Relaxed structures: Fm-3m TaN(100) on Fm-3m PtIn2(110)

6 cells of TaN(100) on 2 of PtIn2(110), with [011] along [001]; the film is strained by +2.9% and −3.0% in the plane and +0.4% along its normal. The learned potential PET-MAD placed the film on the substrate, for up to three pairs of terminations. DFT then relaxed up to 6 Å on each side of the interface, with the rest of the substrate held and the rest of the film rigid, and the same atoms of each slab alone.

The interface (24 In, 36 N, 12 Pt and 36 Ta atoms), relaxed in r2SCAN+rVV10:
108
Lattice="0 6.3868 0 -9.0322 0 0 0 0 38.4" pbc="T T F"
In -4.518 1.643 6.575
In -0.002 1.643 6.575
In -4.518 4.732 6.576
In -0.002 4.732 6.576
Pt -6.776 3.189 6.689
Pt -2.26 3.189 6.689
Pt -4.517 6.383 8.816
Pt -0.001 6.383 8.816
In -6.776 1.582 8.863
In -2.26 1.582 8.863
In -6.773 4.801 8.858
In -2.257 4.801 8.858
In -4.516 1.597 11.091
In 0 1.597 11.091
Pt -6.774 3.193 11.091
Pt -2.258 3.193 11.091
In -4.516 4.79 11.091
In 0 4.79 11.091
In -6.775 1.593 13.328
In -2.257 1.592 13.327
Pt -4.517 6.381 13.349
Pt 0 6.37 13.327
In -6.762 4.771 13.368
In -2.27 4.772 13.368
In -4.516 1.577 15.606
In 0 1.574 15.582
Pt -6.77 3.174 15.593
Pt -2.263 3.173 15.591
In 0 4.798 15.607
In -4.517 4.853 15.684
In -6.805 1.597 17.808
In -2.226 1.595 17.803
In -6.766 4.757 17.877
In -2.266 4.758 17.871
Pt -9.029 6.386 17.869
Pt -4.518 0.107 17.989
N -7.565 2.318 20.446
N -1.416 2.329 20.441
N -4.493 2.616 20.388
Ta -9.017 0.754 20.461
Ta -5.829 0.885 20.582
Ta -3.152 0.883 20.583
Ta -6.142 3.923 20.664
Ta -2.845 3.914 20.663
Ta -8.997 4.062 20.67
N -7.428 5.699 20.698
N -1.556 5.685 20.698
N -4.491 5.503 20.776
Ta -7.379 2.345 22.655
Ta -4.493 2.326 22.663
Ta -1.605 2.342 22.653
N -9.008 0.851 22.814
Ta -7.664 5.491 22.782
Ta -1.32 5.488 22.784
Ta -4.491 5.667 22.794
N -6.046 0.698 22.904
N -2.938 0.698 22.904
N -9.009 3.746 22.887
N -5.962 4.047 22.891
N -3.022 4.045 22.89
N -7.495 2.43 24.896
N -4.492 2.448 24.878
N -1.488 2.432 24.894
N -7.494 5.649 24.956
N -4.491 5.623 24.995
N -1.49 5.647 24.957
Ta -9.006 4.014 25.136
Ta -9.009 0.864 25.162
Ta -5.986 0.864 25.173
Ta -2.995 0.865 25.173
Ta -6.015 4.035 25.154
Ta -2.97 4.032 25.155
Ta -7.503 2.036 27.141
Ta -4.493 2.036 27.141
Ta -1.482 2.036 27.141
Ta -7.503 5.23 27.141
Ta -4.493 5.23 27.141
Ta -1.482 5.23 27.141
N -9.009 0.432 27.338
N -5.999 0.432 27.338
N -2.988 0.432 27.338
N -9.009 3.626 27.338
N -5.999 3.626 27.338
N -2.988 3.626 27.338
N -7.5 2.107 29.35
N -4.489 2.107 29.35
N -1.479 2.107 29.35
N -7.5 5.301 29.35
N -4.489 5.301 29.35
N -1.479 5.301 29.35
Ta -9.005 0.501 29.593
Ta -5.994 0.501 29.593
Ta -2.984 0.501 29.593
Ta -9.005 3.694 29.593
Ta -5.994 3.694 29.593
Ta -2.984 3.694 29.593
Ta -7.498 1.991 31.52
Ta -4.487 1.991 31.52
Ta -1.477 1.991 31.52
Ta -7.498 5.184 31.52
Ta -4.487 5.184 31.52
Ta -1.477 5.184 31.52
N -9.003 0.397 31.876
N -5.992 0.397 31.876
N -2.981 0.397 31.876
N -9.003 3.59 31.876
N -5.992 3.59 31.876
N -2.981 3.59 31.876

The strained slab of Fm-3m TaN(100) alone (36 N and 36 Ta atoms), relaxed in r2SCAN+rVV10:
72
Lattice="0 6.3868 0 -9.0322 0 0 0 0 25.6" pbc="T T F"
N -7.5 2.796 7.029
N -1.446 5.985 7.041
N -4.444 2.765 7.068
N -1.486 2.779 7.105
N -7.472 5.976 7.113
N -4.509 5.962 7.065
Ta -2.983 1.132 7.446
Ta -5.965 4.333 7.448
Ta -8.983 1.214 7.461
Ta -5.982 1.193 7.453
Ta -9.002 4.397 7.461
Ta -2.973 4.375 7.452
Ta -7.44 2.714 9.407
Ta -4.605 2.727 9.382
Ta -1.379 2.694 9.381
Ta -7.548 5.881 9.379
Ta -4.351 5.923 9.386
Ta -1.541 5.911 9.403
N -5.987 1.022 9.578
N -8.981 1.088 9.604
N -2.975 1.238 9.578
N -2.969 4.205 9.572
N -9.008 4.312 9.606
N -5.978 4.413 9.585
N -7.481 2.806 11.595
N -4.501 2.809 11.584
N -1.45 2.811 11.587
N -7.499 6.006 11.588
N -4.455 6.002 11.587
N -1.478 6 11.594
Ta -8.994 1.22 11.867
Ta -5.978 1.199 11.854
Ta -2.972 1.243 11.862
Ta -8.993 4.42 11.868
Ta -5.982 4.434 11.864
Ta -2.974 4.387 11.851
Ta -7.488 2.383 13.825
Ta -4.478 2.383 13.825
Ta -1.467 2.383 13.825
Ta -7.488 5.577 13.825
Ta -4.478 5.577 13.825
Ta -1.467 5.577 13.825
N -8.995 0.779 14.022
N -5.984 0.779 14.022
N -2.973 0.779 14.022
N -8.995 3.973 14.022
N -5.984 3.973 14.022
N -2.973 3.973 14.022
N -7.485 2.454 16.034
N -4.474 2.454 16.034
N -1.464 2.454 16.034
N -7.485 5.647 16.034
N -4.474 5.647 16.034
N -1.464 5.647 16.034
Ta -8.99 0.848 16.277
Ta -5.979 0.848 16.277
Ta -2.969 0.848 16.277
Ta -8.99 4.041 16.277
Ta -5.979 4.041 16.277
Ta -2.969 4.041 16.277
Ta -7.483 2.338 18.204
Ta -4.472 2.338 18.204
Ta -1.462 2.338 18.204
Ta -7.483 5.531 18.204
Ta -4.472 5.531 18.204
Ta -1.462 5.531 18.204
N -8.988 0.744 18.56
N -5.977 0.744 18.56
N -2.966 0.744 18.56
N -8.988 3.937 18.56
N -5.977 3.937 18.56
N -2.966 3.937 18.56
